Relaxed surfaces of Ba3Hf2O7 (I4/mmm)

Miller indices refer to the conventional cell with roughly a = 4.2 Å, c = 21.8 Å. A slab's termination, or an adsorbate's site, needn't be the most stable one. Unless it was free, the lattice is the bulk crystal's, which may come from another functional.

A (314) slab (24 Ba, 16 Hf and 56 O atoms), relaxed in r2SCAN:
96
Lattice="11.2995 0 0 1.5417 13.1084 0 0 0 26.7521" pbc="T T F"
O 7.924 0.019 7.424
Hf 10.294 11.856 8.547
Ba 4.673 8.596 8.808
O 12.245 11.923 8.792
Ba 7.121 1.882 8.906
O 2.513 6.788 8.923
O 9.474 10.075 8.926
O 1.809 0.419 9.115
O 9.127 3.39 9.098
Ba 11.341 5.288 9.078
Hf 2.881 11.699 9.526
O 7.134 8.482 9.593
O 4.783 10.979 9.689
Hf 9.136 8.242 9.824
Ba 10.816 1.559 10.039
Ba 3.84 4.92 10.047
O 2.395 9.648 10.029
O 1.649 3.406 10.06
O 8.946 6.23 10.087
O 11.208 7.86 10.101
O 9.743 12.772 10.198
O 6.454 4.359 10.457
Ba 7.248 11.066 10.497
Hf 1.936 7.747 10.566
Hf 8.475 4.322 10.772
Ba 3.132 1.146 11.069
O 4.027 7.508 11.217
O 2.539 12.179 11.41
O 10.539 4.15 11.491
O 1.574 5.877 11.499
O 5.757 0.617 11.628
O 8.194 2.334 11.562
Ba 11.361 10.566 11.581
O 9.015 8.844 11.672
Ba 6.562 7.119 11.821
Hf 1.251 3.898 11.997
Hf 7.762 0.434 12.163
O 3.297 3.652 12.44
O 0.888 1.862 12.51
Ba 3.893 10.028 12.47
O 9.805 0.084 12.63
O 1.564 8.531 12.644
O 8.131 5.079 12.767
Ba 10.544 6.68 12.839
O 8.92 11.539 12.774
O 6.506 9.833 12.91
Ba 5.919 3.263 12.984
Hf 2.064 13.037 13.229
Hf 8.465 9.646 13.523
Ba 3.068 6.311 13.768
O 4.022 12.85 13.842
Ba 9.743 2.895 13.913
O 0.856 4.496 13.985
O 1.608 11.144 13.978
O 7.423 1.044 14.108
O 10.481 9.491 14.123
O 8.099 7.713 14.242
O 5.69 5.923 14.312
Ba 6.636 12.655 14.282
Hf 1.225 9.141 14.589
Hf 7.736 5.677 14.755
Ba 2.425 2.456 14.931
O 11.271 0.731 15.08
O 3.23 8.958 15.124
O 12.093 7.241 15.19
Ba 10.467 12.117 15.171
O 7.413 3.698 15.253
O 9.748 5.424 15.261
O 7.989 10.505 15.342
O 4.96 2.067 15.535
Ba 5.855 8.429 15.683
Hf 11.811 5.253 15.98
Hf 7.051 1.828 16.186
O 2.533 5.216 16.295
Ba 3.281 11.617 16.255
O 12.085 9.912 16.554
O 9.078 1.715 16.651
O 11.34 3.345 16.666
Ba 5.147 4.655 16.705
O 7.338 6.169 16.692
Ba 9.47 8.016 16.713
O 8.134 13.035 16.723
Hf 11.15 1.333 16.928
O 5.746 11.705 17.063
O 1.853 1.093 17.159
Hf 7.647 10.985 17.226
O 7.178 9.156 17.637
Ba 8.946 4.287 17.674
O 11.159 6.184 17.654
O 6.474 2.787 17.829
Ba 1.866 7.692 17.846
O 12.354 12.608 17.826
Ba 4.314 0.979 17.944
O 9.583 10.761 17.96
Hf 11.534 10.827 18.205
O 12.362 9.556 19.329
